Relaxed point defects in Zr6Nb2O17 (C2)

Each is one defect in a periodic cell, named by the atoms that it adds and removes. Nearby atoms may have rearranged, and its site needn't be the most stable one. Unless it was free, the lattice is the bulk crystal's, which may come from another functional.

Nb in place of one Zr atom (Nb37O306Zr107, charge +1), loosely relaxed in r2SCAN:
450
Lattice="1.5631 0 -14.8587 0 15.7486 0 21.282 7.8743 -4.9187" pbc="T T T"
O 21.684 16.781 -18.952
O 21.716 22.004 -18.966
O 21.683 11.517 -18.947
O 19.246 6.939 -18.682
O 19.22 12.208 -18.686
O 19.22 17.454 -18.687
O 21.774 8.86 -18.481
O 21.719 14.181 -18.366
O 21.715 19.423 -18.366
Zr 17.331 6.354 -17.836
Zr 17.334 11.613 -17.836
Zr 17.332 16.855 -17.838
Zr 19.909 8.64 -17.514
Zr 19.909 13.9 -17.506
Zr 19.906 19.13 -17.503
O 13.539 4.825 -17.424
O 13.54 10.075 -17.424
O 13.536 15.325 -17.424
Zr 22.581 15.882 -17.299
Zr 22.557 21.11 -17.271
O 15.984 10.034 -17.042
O 15.978 15.284 -17.042
O 15.981 20.534 -17.043
O 13.437 7.568 -16.902
O 13.433 12.818 -16.902
O 13.431 18.066 -16.902
O 18.556 10.218 -16.753
O 18.555 20.719 -16.752
O 18.55 15.47 -16.747
Nb 9.553 5.996 -16.553
O 15.927 7.445 -16.565
Nb 9.553 11.244 -16.553
O 15.92 12.697 -16.566
Nb 9.547 16.494 -16.555
O 15.92 17.946 -16.568
O 21.043 22.874 -16.369
O 18.524 7.537 -16.271
O 21.028 12.391 -16.346
O 18.508 12.776 -16.257
O 21.029 17.63 -16.345
O 18.506 18.023 -16.254
Zr 12.03 9.018 -16.146
O 21.004 9.809 -16.144
Zr 12.025 14.267 -16.147
O 20.987 15.062 -16.075
Zr 12.027 19.516 -16.147
O 20.981 20.299 -16.069
O 7.544 5.602 -15.92
O 7.543 10.849 -15.921
O 7.528 16.095 -15.922
Zr 14.516 5.979 -15.796
Zr 14.516 11.23 -15.798
Zr 14.514 16.479 -15.797
O 9.831 4.206 -15.697
O 9.835 9.457 -15.696
O 9.826 14.705 -15.698
Zr 17.105 9.012 -15.48
Zr 17.101 14.261 -15.482
Zr 17.101 19.508 -15.48
O 5.052 1.751 -15.352
O 12.227 5.673 -15.387
O 12.226 10.924 -15.388
O 12.224 16.172 -15.387
O 5.076 7.013 -15.349
O 5.073 12.257 -15.347
Nb 19.652 11.288 -15.239
Nb 19.649 16.531 -15.231
Nb 19.65 21.781 -15.232
O 7.496 2.944 -14.994
O 7.506 8.198 -14.992
O 7.496 13.444 -14.992
O 14.184 9.322 -14.905
Zr 1.565 10.639 -14.857
O 14.181 14.57 -14.905
O 14.184 19.819 -14.905
O 9.707 6.694 -14.782
O 9.7 11.944 -14.78
Zr 22.322 13.278 -14.826
O 9.698 17.192 -14.785
O 16.387 10.824 -14.696
O 16.382 16.076 -14.694
O 16.384 21.325 -14.695
Nb 4.256 13.886 -14.452
Nb 4.239 3.42 -14.445
Nb 4.234 8.657 -14.449
O 11.661 8.299 -14.3
O 18.822 9.638 -14.342
O 11.656 13.549 -14.301
O 18.808 14.888 -14.333
O 11.657 18.796 -14.301
O 18.811 20.143 -14.335
Zr 6.784 6.386 -14.204
Zr 6.794 11.621 -14.198
Zr 6.785 16.884 -14.202
O 14.053 6.834 -13.99
O 21.167 11.52 -14.01
O 14.052 12.084 -13.991
O 21.163 16.78 -13.996
O 14.05 17.333 -13.991
O 21.166 22.034 -14.009
Zr 9.369 3.353 -13.889
Zr 9.372 8.602 -13.888
Zr 9.368 13.853 -13.888
O 16.347 8.23 -13.764
O 16.345 13.478 -13.765
O 16.344 18.728 -13.764
O 18.702 6.959 -13.741
O 18.705 12.205 -13.739
O 18.703 17.457 -13.734
O 2.93 1.993 -13.562
O 2.899 7.198 -13.603
O 2.903 12.469 -13.578
Zr 11.858 6.394 -13.542
Zr 11.857 11.644 -13.542
Zr 11.857 16.892 -13.541
O 5.377 4.905 -13.423
O 21.202 8.929 -13.419
O 5.375 10.153 -13.426
O 21.199 14.175 -13.411
O 2.829 15.076 -13.412
O 5.362 15.391 -13.426
O 21.2 19.434 -13.408
O 2.854 4.53 -13.345
O 2.855 9.771 -13.339
O 7.964 4.819 -13.119
Nb 14.335 8.624 -13.134
O 7.965 10.067 -13.116
Nb 14.334 13.873 -13.133
O 7.957 15.319 -13.119
Nb 14.334 19.121 -13.133
O 5.353 2.346 -12.942
Zr 16.812 6.36 -12.887
O 5.335 7.597 -12.935
Zr 16.813 11.611 -12.889
O 5.341 12.842 -12.938
Zr 16.815 16.859 -12.886
O 10.452 4.943 -12.784
O 10.453 10.193 -12.784
O 10.449 15.442 -12.785
O 7.906 7.408 -12.643
Zr 19.393 8.648 -12.553
O 7.906 12.657 -12.642
Zr 19.39 13.898 -12.553
O 7.91 17.908 -12.643
Zr 19.391 19.148 -12.55
O 13.017 4.826 -12.472
O 13.018 10.077 -12.471
O 13.016 15.326 -12.472
Zr 1.34 2.781 -12.386
O 10.349 7.451 -12.263
O 10.348 12.701 -12.262
O 10.349 17.949 -12.263
Zr 3.976 6.029 -12.177
Zr 3.972 11.272 -12.174
Zr 3.986 16.543 -12.172
O 15.46 10.037 -12.092
O 15.459 15.285 -12.091
O 15.459 20.534 -12.09
O 12.912 12.819 -11.951
O 12.913 7.569 -11.95
O 12.912 18.068 -11.95
Zr 6.557 3.737 -11.843
Zr 6.551 8.983 -11.843
O 18.033 10.222 -11.797
Zr 6.553 14.232 -11.84
O 18.031 15.472 -11.796
O 18.031 20.722 -11.796
Nb 9.032 5.998 -11.6
O 15.401 7.448 -11.616
Nb 9.033 11.246 -11.598
O 15.401 12.697 -11.616
Nb 9.031 16.497 -11.6
O 15.4 17.946 -11.616
O 20.51 12.382 -11.394
O 20.509 17.637 -11.395
O 20.51 22.886 -11.391
O 2.159 1.053 -11.341
O 2.165 6.308 -11.32
O 17.989 7.528 -11.304
O 2.16 11.546 -11.313
O 17.989 12.777 -11.308
O 17.988 18.029 -11.304
Zr 11.508 9.019 -11.192
Zr 11.506 14.268 -11.193
Zr 11.506 19.518 -11.193
O 20.466 9.813 -11.121
O 20.467 15.063 -11.126
O 20.466 20.32 -11.125
O 4.662 4.329 -10.995
O 7.023 5.604 -10.966
O 4.663 9.579 -10.996
O 7.023 10.851 -10.966
O 4.655 14.829 -11.004
O 7.017 16.102 -10.967
Zr 13.994 5.981 -10.846
Zr 13.995 11.232 -10.846
Zr 13.993 16.479 -10.846
O 2.203 3.666 -10.739
O 9.311 4.207 -10.744
O 2.201 8.906 -10.73
O 9.314 9.457 -10.742
O 2.208 14.161 -10.743
O 9.309 14.706 -10.744
Zr 16.578 9.012 -10.533
Zr 16.58 14.263 -10.531
Zr 16.58 19.508 -10.53
O 4.553 1.766 -10.397
O 11.706 5.675 -10.434
O 4.556 7.013 -10.396
O 11.707 10.924 -10.434
O 4.555 12.264 -10.397
O 11.702 16.173 -10.435
Nb 19.126 11.29 -10.288
Nb 19.13 16.535 -10.283
Nb 19.125 21.784 -10.284
O 6.981 2.948 -10.036
O 6.984 8.198 -10.037
O 13.664 9.322 -9.952
O 6.981 13.448 -10.036
O 13.66 14.571 -9.952
O 13.662 19.821 -9.954
Zr 1.052 0.147 -9.909
Zr 21.793 8.022 -9.866
Zr 1.039 10.639 -9.897
O 9.187 6.696 -9.828
O 9.184 11.945 -9.827
O 9.182 17.194 -9.829
O 15.863 10.827 -9.745
O 15.86 16.077 -9.744
O 15.864 21.327 -9.745
Nb 3.717 3.412 -9.492
Nb 3.713 8.656 -9.497
Nb 3.719 13.906 -9.496
O 18.289 9.643 -9.382
O 18.287 14.891 -9.383
O 18.288 20.141 -9.381
O 11.142 8.3 -9.345
O 11.138 13.55 -9.346
O 11.138 18.798 -9.347
Zr 6.263 6.385 -9.249
Zr 6.262 11.63 -9.249
Zr 6.264 16.883 -9.246
O 13.534 6.834 -9.037
O 20.641 11.541 -9.04
O 13.532 12.084 -9.037
O 20.642 16.78 -9.047
O 13.529 17.333 -9.039
O 20.636 22.036 -9.035
Zr 8.848 3.355 -8.935
Zr 8.85 8.604 -8.934
Zr 8.849 13.854 -8.935
O 18.19 6.958 -8.774
O 15.828 8.231 -8.811
O 18.182 12.206 -8.784
O 15.822 13.481 -8.814
O 18.181 17.456 -8.782
O 15.821 18.729 -8.813
O 2.377 1.933 -8.66
O 2.376 7.183 -8.656
O 2.378 12.439 -8.657
Zr 11.337 6.394 -8.588
Zr 11.336 11.644 -8.588
Zr 11.335 16.893 -8.589
O 4.854 4.899 -8.471
O 4.854 10.15 -8.475
O 20.679 14.183 -8.459
O 4.853 15.399 -8.475
O 20.684 19.422 -8.467
O 2.332 4.503 -8.383
O 20.683 8.928 -8.439
O 2.333 9.756 -8.38
O 2.332 15.006 -8.384
O 7.441 4.82 -8.165
Nb 13.812 8.624 -8.181
O 7.442 10.068 -8.164
Nb 13.812 13.874 -8.181
O 7.441 15.32 -8.164
Nb 13.81 19.122 -8.184
O 4.809 2.344 -7.981
O 4.812 7.594 -7.982
O 4.812 12.844 -7.982
Zr 16.291 6.36 -7.939
Zr 16.287 11.614 -7.937
Zr 16.293 16.86 -7.937
O 9.93 4.944 -7.83
O 9.931 10.193 -7.831
O 9.929 15.442 -7.831
O 7.384 7.408 -7.69
O 7.384 12.657 -7.69
O 7.383 17.908 -7.689
Zr 18.856 8.673 -7.606
Zr 18.868 13.908 -7.602
Zr 18.871 19.152 -7.604
O 12.495 4.826 -7.519
O 12.494 10.076 -7.518
O 12.494 15.326 -7.518
Zr 0.782 2.754 -7.431
Zr 0.781 8.002 -7.431
Zr 21.506 10.656 -7.397
Zr 0.782 13.257 -7.431
O 9.827 7.451 -7.31
O 9.826 12.701 -7.309
O 9.825 17.95 -7.31
Zr 3.452 6.02 -7.226
Zr 3.453 11.27 -7.227
Zr 3.449 16.518 -7.225
O 14.933 10.037 -7.138
O 14.938 15.285 -7.138
O 14.935 20.535 -7.139
O 12.393 7.568 -6.995
O 12.391 12.818 -6.997
O 12.39 18.067 -6.997
Zr 6.03 3.734 -6.891
Zr 6.029 8.982 -6.893
Zr 6.032 14.231 -6.892
O 17.488 10.224 -6.836
O 17.509 15.476 -6.843
O 17.501 20.719 -6.84
O 14.885 7.449 -6.661
O 14.879 12.697 -6.662
O 14.878 17.945 -6.664
Nb 8.51 5.997 -6.648
Nb 8.51 11.246 -6.647
Nb 8.509 16.496 -6.646
O 1.641 1.053 -6.36
O 1.644 6.3 -6.369
O 17.48 7.519 -6.353
O 1.644 11.558 -6.371
O 19.988 12.413 -6.43
O 17.467 12.783 -6.358
O 19.988 17.654 -6.435
O 17.468 18.032 -6.353
O 20.013 22.96 -6.36
Zr 10.986 9.018 -6.24
O 19.912 9.877 -6.222
Zr 10.985 14.267 -6.24
O 19.946 15.08 -6.179
Zr 10.986 19.518 -6.24
O 19.941 20.353 -6.206
O 4.139 4.328 -6.039
O 6.5 5.601 -6.014
O 4.141 9.58 -6.045
O 6.5 10.85 -6.014
O 4.143 14.831 -6.037
O 6.498 16.101 -6.015
Zr 13.475 5.981 -5.893
Zr 13.474 11.23 -5.892
Zr 13.471 16.477 -5.893
O 1.677 3.645 -5.768
O 8.791 4.207 -5.79
O 1.681 8.905 -5.781
O 8.793 9.457 -5.79
O 1.678 14.159 -5.768
O 8.789 14.706 -5.791
Zr 16.058 9.012 -5.578
Zr 16.059 14.264 -5.576
Zr 16.048 19.5 -5.583
O 11.189 5.674 -5.479
O 11.188 10.922 -5.48
O 11.183 16.172 -5.481
O 4.021 1.76 -5.437
O 4.035 7.011 -5.446
O 4.033 12.266 -5.444
Nb 18.604 11.298 -5.335
Nb 18.61 16.537 -5.331
Nb 18.587 21.763 -5.327
O 6.456 2.946 -5.084
O 6.462 8.197 -5.086
O 6.46 13.446 -5.085
Zr 0.523 5.403 -4.951
O 13.148 9.32 -4.997
Zr 0.524 10.639 -4.961
O 13.139 14.57 -4.999
O 13.148 19.82 -5
O 8.665 6.695 -4.876
O 8.662 11.944 -4.875
O 8.663 17.194 -4.875
O 15.348 10.822 -4.786
O 15.338 16.076 -4.789
O 15.35 21.324 -4.789
Nb 3.192 3.41 -4.541
Nb 3.194 8.653 -4.548
Nb 3.193 13.903 -4.548
O 10.621 8.298 -4.394
O 17.791 9.629 -4.427
O 10.617 13.548 -4.393
O 17.768 14.891 -4.43
O 10.618 18.798 -4.393
O 17.773 20.135 -4.432
Zr 5.742 6.383 -4.297
Zr 5.742 11.631 -4.299
Zr 5.737 16.882 -4.299
O 13.019 6.832 -4.082
O 13.012 12.082 -4.083
O 13.009 17.333 -4.085
Zr 8.327 3.354 -3.983
Zr 8.33 8.602 -3.983
Zr 8.326 13.852 -3.984
O 15.317 8.225 -3.855
O 15.301 13.479 -3.859
O 15.303 18.726 -3.858
O 1.857 7.181 -3.706
O 1.863 12.418 -3.712
O 1.839 1.928 -3.639
Zr 10.818 6.394 -3.634
Zr 10.816 11.642 -3.635
Zr 10.813 16.892 -3.635
O 4.335 4.898 -3.523
O 4.338 10.145 -3.525
O 4.318 15.408 -3.508
O 1.815 4.511 -3.43
O 1.814 9.749 -3.43
O 1.799 14.994 -3.406
O 6.923 4.82 -3.214
Nb 13.296 8.623 -3.225
O 6.924 10.068 -3.212
Nb 13.291 13.872 -3.227
O 6.915 15.317 -3.215
Nb 13.291 19.119 -3.227
O 4.287 2.34 -3.025
O 4.293 7.592 -3.031
O 4.288 12.841 -3.026
O 9.411 4.943 -2.878
O 9.412 10.192 -2.878
O 9.406 15.441 -2.878
O 6.865 7.407 -2.738
O 6.862 12.656 -2.738
O 6.86 17.905 -2.739
Zr 0.266 8.008 -2.483
Zr 0.288 13.237 -2.511
O 9.307 7.451 -2.357
O 9.304 12.7 -2.357
O 9.302 17.948 -2.357
Zr 2.934 6.021 -2.273
Zr 2.939 11.25 -2.275
Zr 2.932 16.511 -2.266
Zr 5.511 3.736 -1.944
Zr 5.512 8.979 -1.942
Zr 5.514 14.225 -1.944
O 1.125 6.306 -1.414
O 1.13 11.549 -1.413
O 1.067 0.985 -1.299
O 3.624 4.33 -1.092
O 3.625 9.576 -1.091
O 3.599 14.81 -1.096
O 1.161 3.642 -0.831
O 1.16 8.907 -0.826
O 1.127 14.13 -0.812
Nb 0 0.054 0.001
Zr 0.001 5.408 0.001

Zr in place of one Nb atom (Nb35O306Zr109, charge -1), relaxed in r2SCAN:
450
Lattice="1.5631 0 -14.8587 0 15.7486 0 21.282 7.8743 -4.9187" pbc="T T T"
O 21.687 11.533 -18.947
O 21.687 16.783 -18.948
O 21.685 22.032 -18.947
O 19.225 6.958 -18.683
O 19.227 12.207 -18.683
O 19.226 17.455 -18.683
O 21.721 8.93 -18.362
O 21.724 14.18 -18.362
O 21.722 19.431 -18.362
Zr 17.339 6.361 -17.836
Zr 17.34 11.611 -17.835
Zr 17.338 16.859 -17.837
Zr 19.914 8.65 -17.501
Zr 19.915 13.9 -17.502
Zr 19.914 19.149 -17.503
O 13.544 4.829 -17.424
O 13.542 10.076 -17.422
O 13.542 15.326 -17.421
O 15.985 10.036 -17.039
O 15.984 15.285 -17.039
O 15.986 20.534 -17.041
O 13.437 7.57 -16.899
O 13.436 12.818 -16.898
O 13.438 18.067 -16.899
O 18.555 10.223 -16.745
O 18.555 15.472 -16.745
O 18.555 20.722 -16.745
Nb 9.551 5.996 -16.551
O 15.926 7.447 -16.564
O 15.926 12.697 -16.564
O 15.926 17.945 -16.565
Nb 9.55 11.251 -16.547
Nb 9.548 16.496 -16.546
O 18.511 7.529 -16.253
O 21.033 12.39 -16.342
O 18.513 12.779 -16.253
O 21.033 17.64 -16.342
O 18.512 18.029 -16.254
O 21.03 22.889 -16.342
Zr 12.03 19.518 -16.152
Zr 12.028 9.019 -16.147
O 20.99 9.817 -16.076
Zr 12.028 14.271 -16.143
O 20.991 15.068 -16.077
O 20.99 20.316 -16.076
O 7.541 5.606 -15.921
O 7.541 10.849 -15.918
O 7.54 16.102 -15.918
Zr 14.521 5.98 -15.795
Zr 14.519 11.231 -15.794
Zr 14.518 16.479 -15.792
O 9.839 4.214 -15.698
O 9.835 9.459 -15.693
O 9.833 14.706 -15.694
Zr 17.107 9.012 -15.477
Zr 17.106 14.262 -15.477
Zr 17.106 19.511 -15.479
O 12.236 5.677 -15.386
O 12.233 10.92 -15.386
O 12.232 16.172 -15.38
O 5.075 1.763 -15.348
O 5.076 7.013 -15.348
O 5.074 12.262 -15.348
Nb 19.657 11.287 -15.231
Nb 19.656 16.536 -15.231
Nb 19.655 21.785 -15.231
O 7.506 2.951 -15.013
O 7.503 8.2 -14.99
O 7.502 13.439 -14.998
Zr 1.569 0.15 -14.853
Zr 1.569 5.397 -14.853
O 14.191 9.322 -14.901
Zr 1.567 10.65 -14.853
O 14.193 14.57 -14.9
O 14.197 19.821 -14.904
O 9.708 6.701 -14.782
O 9.706 11.949 -14.781
O 9.702 17.197 -14.779
O 16.388 10.827 -14.691
O 16.389 16.077 -14.691
O 16.39 21.327 -14.691
Nb 4.241 3.4 -14.45
Nb 4.237 8.657 -14.449
Nb 4.238 13.908 -14.444
O 11.665 8.302 -14.299
O 18.814 9.64 -14.331
O 11.678 13.532 -14.311
O 18.814 14.89 -14.331
O 11.679 18.796 -14.322
O 18.813 20.139 -14.331
Zr 6.787 6.386 -14.201
Zr 6.786 11.639 -14.2
Zr 6.794 16.89 -14.188
O 14.059 6.835 -13.987
O 21.167 11.533 -13.995
O 14.061 12.082 -13.986
O 21.167 16.783 -13.996
O 14.064 17.332 -13.985
O 21.164 22.032 -13.994
Zr 9.372 3.359 -13.88
Zr 9.371 8.606 -13.885
Zr 9.371 13.871 -13.873
O 16.35 8.23 -13.76
O 16.35 13.479 -13.759
O 16.352 18.729 -13.761
O 18.705 6.958 -13.73
O 18.706 12.206 -13.73
O 18.707 17.456 -13.73
O 2.898 1.93 -13.606
O 2.902 7.183 -13.606
O 2.9 12.435 -13.606
Zr 11.861 6.396 -13.541
Zr 11.862 11.644 -13.54
Zr 11.855 16.894 -13.526
O 5.381 4.897 -13.427
O 21.201 8.93 -13.409
O 5.377 10.149 -13.426
O 21.203 14.18 -13.41
O 5.368 15.402 -13.427
O 21.202 19.43 -13.409
O 2.859 4.504 -13.332
O 2.857 9.757 -13.331
O 2.852 15.004 -13.33
O 7.969 4.838 -13.123
Nb 14.34 8.624 -13.13
O 7.965 10.071 -13.117
Nb 14.336 13.873 -13.127
O 7.945 15.31 -13.137
Nb 14.341 19.12 -13.133
O 5.325 2.344 -12.93
Zr 16.819 6.361 -12.882
O 5.336 7.592 -12.934
Zr 16.818 11.611 -12.883
O 5.336 12.845 -12.933
Zr 16.82 16.859 -12.882
O 10.457 4.958 -12.786
O 10.454 10.191 -12.781
O 10.486 15.416 -12.818
O 7.886 17.956 -12.673
O 7.908 7.413 -12.64
O 7.908 12.658 -12.641
O 13.021 4.825 -12.472
Zr 19.394 8.651 -12.548
O 13.022 10.076 -12.467
Zr 19.395 13.899 -12.549
O 13.031 15.326 -12.463
Zr 19.394 19.15 -12.549
Zr 1.309 2.755 -12.381
Zr 1.309 8.006 -12.382
Zr 1.309 13.257 -12.38
O 10.351 7.456 -12.261
O 10.355 12.69 -12.269
O 10.385 18.01 -12.289
Zr 3.98 6.015 -12.176
Zr 3.978 11.273 -12.177
Zr 3.981 16.516 -12.172
O 15.464 10.037 -12.085
O 15.469 15.284 -12.085
O 15.464 20.535 -12.088
Zr 6.565 3.728 -11.854
O 12.917 7.57 -11.949
O 12.915 12.818 -11.946
O 12.929 18.068 -11.944
Zr 6.555 8.983 -11.845
O 18.034 10.223 -11.792
Zr 6.558 14.245 -11.841
O 18.037 15.473 -11.791
O 18.035 20.722 -11.791
Nb 9.036 5.996 -11.597
O 15.405 7.448 -11.611
Nb 9.034 11.251 -11.597
O 15.404 12.698 -11.61
Zr 9.039 16.514 -11.578
O 15.411 17.945 -11.612
O 20.511 12.39 -11.389
O 20.512 17.64 -11.389
O 20.511 22.889 -11.389
O 2.167 1.054 -11.32
O 2.169 6.305 -11.32
O 17.992 7.529 -11.3
O 2.166 11.554 -11.319
O 17.992 12.779 -11.301
O 17.993 18.029 -11.3
Zr 11.508 9.018 -11.19
Zr 11.494 14.271 -11.194
Zr 11.512 19.514 -11.196
O 20.47 9.818 -11.122
O 20.47 15.068 -11.122
O 20.47 20.317 -11.122
O 4.667 4.328 -10.995
O 7.028 5.599 -10.965
O 4.665 9.576 -10.997
O 7.024 10.849 -10.965
O 4.637 14.808 -11.007
O 6.971 16.086 -10.945
Zr 13.997 5.98 -10.843
Zr 13.997 11.233 -10.84
Zr 13.999 16.48 -10.843
O 2.203 3.658 -10.73
O 9.32 4.213 -10.739
O 2.203 8.908 -10.729
O 9.315 9.457 -10.743
O 2.188 14.153 -10.723
O 9.331 14.644 -10.732
Zr 16.585 9.013 -10.524
Zr 16.586 14.262 -10.522
O 11.682 16.184 -10.451
Zr 16.581 19.511 -10.523
O 4.55 1.762 -10.39
O 11.713 5.684 -10.437
O 4.557 7.01 -10.396
O 11.712 10.922 -10.431
O 4.551 12.252 -10.392
Nb 19.134 11.287 -10.278
Nb 19.134 16.537 -10.278
Nb 19.134 21.786 -10.277
O 6.997 2.94 -10.044
O 6.983 8.196 -10.037
O 6.975 13.441 -10.033
O 13.677 19.826 -9.953
Zr 1.049 0.149 -9.902
Zr 1.049 5.399 -9.902
O 13.667 9.322 -9.948
Zr 1.047 10.651 -9.901
O 13.662 14.579 -9.948
O 9.189 6.699 -9.824
O 9.193 11.936 -9.822
O 15.866 10.828 -9.738
O 15.866 16.077 -9.738
O 9.22 17.197 -9.68
O 15.869 21.329 -9.739
Nb 3.72 3.403 -9.502
Nb 3.717 8.655 -9.497
Nb 3.716 13.904 -9.502
O 18.292 9.641 -9.378
O 18.293 14.89 -9.377
O 18.291 20.139 -9.377
O 11.144 8.301 -9.342
Zr 6.265 11.637 -9.25
O 11.166 13.548 -9.329
O 11.175 18.828 -9.328
Zr 6.267 6.377 -9.249
Zr 6.276 16.883 -9.245
O 13.536 6.835 -9.034
O 20.644 11.534 -9.041
O 13.538 12.083 -9.031
O 20.645 16.784 -9.041
O 13.525 17.333 -9.042
O 20.645 22.033 -9.041
Zr 8.863 3.332 -8.931
Zr 8.85 8.606 -8.935
Zr 8.858 13.864 -8.947
O 18.184 6.958 -8.777
O 15.827 8.23 -8.807
O 18.182 12.208 -8.778
O 15.822 13.481 -8.809
O 18.183 17.456 -8.777
O 15.822 18.726 -8.809
O 2.377 1.934 -8.655
O 2.379 7.184 -8.656
O 2.376 12.433 -8.655
Zr 11.337 6.39 -8.591
Zr 11.338 11.647 -8.585
Zr 11.298 16.904 -8.603
O 4.854 4.9 -8.474
O 20.68 8.931 -8.456
O 4.855 10.147 -8.474
O 20.68 14.181 -8.455
O 4.858 15.397 -8.479
O 20.68 19.432 -8.455
O 2.336 4.505 -8.381
O 2.336 9.755 -8.38
O 2.335 15.004 -8.38
O 7.438 4.821 -8.159
Nb 13.816 8.623 -8.176
O 7.442 10.068 -8.163
Nb 13.804 13.877 -8.179
O 7.443 15.317 -8.152
Nb 13.804 19.116 -8.183
O 4.812 2.346 -7.981
O 4.813 7.591 -7.982
O 4.81 12.841 -7.982
Zr 16.295 6.36 -7.93
Zr 16.294 11.614 -7.93
Zr 16.293 16.861 -7.931
O 9.934 4.947 -7.82
O 9.932 10.193 -7.827
O 9.934 15.435 -7.801
O 7.384 7.41 -7.69
O 7.382 12.653 -7.686
O 7.38 17.919 -7.665
Zr 18.872 8.65 -7.595
Zr 18.872 13.899 -7.595
Zr 18.872 19.149 -7.596
O 12.5 4.83 -7.513
O 12.498 10.077 -7.514
O 12.49 15.33 -7.518
Zr 0.788 2.756 -7.43
Zr 0.786 8.007 -7.429
Zr 0.787 13.257 -7.429
O 9.827 7.453 -7.309
O 9.828 12.699 -7.305
O 9.835 17.963 -7.257
Zr 3.454 6.018 -7.226
Zr 3.454 11.27 -7.226
Zr 3.457 16.517 -7.231
O 14.942 10.037 -7.133
O 14.936 15.286 -7.136
O 14.939 20.533 -7.137
O 12.393 7.568 -6.995
O 12.394 12.816 -6.986
O 12.39 18.066 -6.992
Zr 6.031 3.735 -6.893
Zr 6.029 8.983 -6.894
Zr 6.032 14.231 -6.897
O 17.512 10.224 -6.84
O 17.51 15.473 -6.839
O 17.512 20.721 -6.84
O 14.882 7.448 -6.659
O 14.881 12.7 -6.659
O 14.878 17.946 -6.662
Nb 8.508 5.995 -6.649
Nb 8.509 11.251 -6.649
Nb 8.511 16.502 -6.646
O 1.648 1.054 -6.367
O 1.645 6.306 -6.366
O 1.646 11.555 -6.365
O 19.99 12.39 -6.436
O 19.99 17.64 -6.436
O 19.99 22.888 -6.436
O 17.469 7.529 -6.348
O 17.469 12.78 -6.348
O 17.468 18.028 -6.348
Zr 10.985 9.019 -6.239
O 19.947 9.818 -6.169
Zr 10.984 14.269 -6.238
O 19.947 15.068 -6.17
Zr 10.991 19.518 -6.234
O 19.947 20.317 -6.169
O 4.139 4.329 -6.043
O 6.498 5.604 -6.009
O 4.141 9.578 -6.043
O 6.498 10.849 -6.011
O 4.142 14.826 -6.044
O 6.497 16.099 -6.009
Zr 13.477 5.98 -5.891
Zr 13.477 11.231 -5.888
Zr 13.467 16.48 -5.897
O 1.679 3.657 -5.776
O 8.792 4.217 -5.777
O 1.68 8.909 -5.776
O 8.792 9.46 -5.788
O 1.68 14.157 -5.776
O 8.79 14.711 -5.775
Zr 16.064 9.013 -5.573
Zr 16.06 14.263 -5.574
Zr 16.06 19.512 -5.576
O 11.192 5.679 -5.474
O 11.189 10.923 -5.476
O 11.191 16.168 -5.466
O 4.033 1.762 -5.446
O 4.032 7.013 -5.444
O 4.032 12.262 -5.443
Nb 18.613 11.287 -5.325
Nb 18.612 16.536 -5.325
Nb 18.612 21.785 -5.325
O 6.457 2.952 -5.081
O 6.459 8.2 -5.086
O 6.459 13.446 -5.086
O 13.147 9.321 -4.996
O 13.146 14.57 -4.995
O 13.146 19.821 -4.996
Zr 0.526 0.152 -4.949
Zr 0.525 5.4 -4.949
O 8.664 6.702 -4.878
Zr 0.525 10.652 -4.948
O 8.663 11.945 -4.874
O 8.66 17.192 -4.867
O 15.345 10.828 -4.784
O 15.342 16.078 -4.787
O 15.344 21.326 -4.786
Nb 3.194 3.406 -4.545
Nb 3.193 8.658 -4.544
Nb 3.194 13.908 -4.543
O 10.622 8.302 -4.391
O 17.77 9.641 -4.425
O 10.62 13.548 -4.387
O 17.77 14.89 -4.425
O 10.621 18.8 -4.385
O 17.769 20.139 -4.426
Zr 5.74 6.385 -4.295
Zr 5.741 11.634 -4.296
Zr 5.742 16.883 -4.295
O 13.016 6.836 -4.081
O 13.014 12.083 -4.08
O 13.014 17.334 -4.083
Zr 8.326 3.352 -3.979
Zr 8.326 8.606 -3.982
Zr 8.326 13.855 -3.977
O 15.307 8.23 -3.855
O 15.306 13.479 -3.856
O 15.306 18.728 -3.857
O 1.856 1.934 -3.7
O 1.856 7.186 -3.701
O 1.856 12.436 -3.7
Zr 10.817 6.397 -3.632
Zr 10.815 11.645 -3.631
Zr 10.814 16.894 -3.629
O 4.33 4.903 -3.524
O 4.333 10.151 -3.52
O 4.332 15.401 -3.521
O 1.813 4.507 -3.426
O 1.814 9.758 -3.426
O 1.814 15.007 -3.426
O 6.92 4.822 -3.212
Nb 13.296 8.623 -3.225
O 6.92 10.069 -3.211
Nb 13.295 13.873 -3.224
O 6.919 15.318 -3.21
Nb 13.296 19.12 -3.225
O 4.289 2.345 -3.029
O 4.29 7.595 -3.028
O 4.291 12.845 -3.029
O 9.41 4.949 -2.882
O 9.41 10.194 -2.875
O 9.409 15.444 -2.874
O 6.862 7.411 -2.737
O 6.861 12.657 -2.737
O 6.863 17.906 -2.738
Zr 0.266 2.757 -2.474
Zr 0.264 8.008 -2.475
Zr 0.265 13.259 -2.473
O 9.305 7.453 -2.356
O 9.306 12.701 -2.354
O 9.304 17.951 -2.352
Zr 2.933 6.019 -2.27
Zr 2.933 11.273 -2.27
Zr 2.935 16.519 -2.267
Zr 5.509 3.733 -1.944
Zr 5.509 8.984 -1.94
Zr 5.509 14.234 -1.936
O 1.124 1.054 -1.413
O 1.123 6.306 -1.412
O 1.123 11.556 -1.411
O 3.618 4.33 -1.092
O 3.621 9.579 -1.09
O 3.619 14.827 -1.09
O 1.16 3.656 -0.821
O 1.16 8.909 -0.822
O 1.16 14.158 -0.821
